Relaxed crystal structures

MnAlSi (P4/nmm), relaxed in r2SCAN:
{"group": "P4/nmm", "origin": 2, "cell": {"a": 2.996, "c": 7.97}, "sites": [["Mn", "2c", 0.25, 0.25, 0.7762], ["Al", "2c", 0.25, 0.25, 0.3989], ["Si", "2c", 0.25, 0.25, 0.0849]]}

MnAlSi (I4mm), relaxed in r2SCAN:
{"group": "I4mm", "cell": {"a": 2.999, "c": 7.924}, "sites": [["Mn", "2a", 0, 0, 0], ["Si", "2a", 0, 0, 0.3581], ["Al", "2a", 0, 0, 0.6728]]}

MnBeSi (P21/m), relaxed in r2SCAN:
{"group": "P2_1/m", "cell": {"a": 3.219, "b": 2.655, "c": 7.497, "beta": 90.86}, "sites": [["Mn", "2e", 0.2444, 0.25, 0.2546], ["Be", "2e", 0.2604, 0.25, 0.9266], ["Si", "2e", 0.2513, 0.25, 0.5991]]}

VMnSi (Pnma), relaxed in r2SCAN:
{"group": "Pnma", "cell": {"a": 6.092, "b": 3.392, "c": 7.388}, "sites": [["V", "4c", 0.0421, 0.25, 0.1739], ["Mn", "4c", 0.1397, 0.25, 0.5634], ["Si", "4c", 0.7529, 0.25, 0.6326]]}

MoMnSi (Cmcm), relaxed in r2SCAN:
{"group": "Cmcm", "cell": {"a": 4.734, "b": 8.259, "c": 7.817}, "sites": [["Mo", "8f", 0, 0.3298, 0.0646], ["Mn", "8g", 0.2527, 0.0761, 0.25], ["Si", "4a", 0, 0, 0], ["Si", "4c", 0, 0.8196, 0.25]]}

WMnSi (Cmcm), relaxed in r2SCAN:
{"group": "Cmcm", "cell": {"a": 4.729, "b": 8.226, "c": 7.791}, "sites": [["W", "8f", 0, 0.3304, 0.0639], ["Mn", "8g", 0.2526, 0.077, 0.25], ["Si", "4a", 0, 0, 0], ["Si", "4c", 0, 0.8206, 0.25]]}

WMnBe (Cmcm), relaxed in r2SCAN:
{"group": "Cmcm", "cell": {"a": 4.632, "b": 8.072, "c": 7.608}, "sites": [["W", "8f", 0, 0.3287, 0.0605], ["Mn", "8g", 0.2498, 0.0828, 0.25], ["Be", "4a", 0, 0, 0], ["Be", "4c", 0, 0.8304, 0.25]]}

TaMnBe (Cmcm), relaxed in r2SCAN:
{"group": "Cmcm", "cell": {"a": 4.751, "b": 8.212, "c": 7.823}, "sites": [["Ta", "8f", 0, 0.3301, 0.0605], ["Mn", "8g", 0.2501, 0.081, 0.25], ["Be", "4a", 0, 0, 0], ["Be", "4c", 0, 0.8288, 0.25]]}

NbMnBe (Imma), relaxed in r2SCAN:
{"group": "Imma", "cell": {"a": 4.888, "b": 4.769, "c": 6.679}, "sites": [["Nb", "4e", 0, 0.25, 0.6181], ["Mn", "4a", 0, 0, 0], ["Be", "4c", 0.25, 0.25, 0.25]]}

NbMnBe (Cmcm), relaxed in r2SCAN:
{"group": "Cmcm", "cell": {"a": 4.769, "b": 8.268, "c": 7.889}, "sites": [["Nb", "8f", 0, 0.329, 0.0595], ["Mn", "8g", 0.2499, 0.0793, 0.25], ["Be", "4a", 0, 0, 0], ["Be", "4c", 0, 0.8276, 0.25]]}

NbMnBe (Pnma), relaxed in r2SCAN:
{"group": "Pnma", "cell": {"a": 6.29, "b": 3.331, "c": 7.497}, "sites": [["Nb", "4c", 0.0294, 0.25, 0.168], ["Mn", "4c", 0.1387, 0.25, 0.5601], ["Be", "4c", 0.7648, 0.25, 0.6412]]}

NbMnBe (P-62m), relaxed in r2SCAN:
{"group": "P-62m", "cell": {"a": 6.359, "c": 3.326}, "sites": [["Nb", "3g", 0.5881, 0, 0.5], ["Mn", "3f", 0.2465, 0, 0], ["Be", "1b", 0, 0, 0.5], ["Be", "2c", "1/3", "2/3", 0]]}
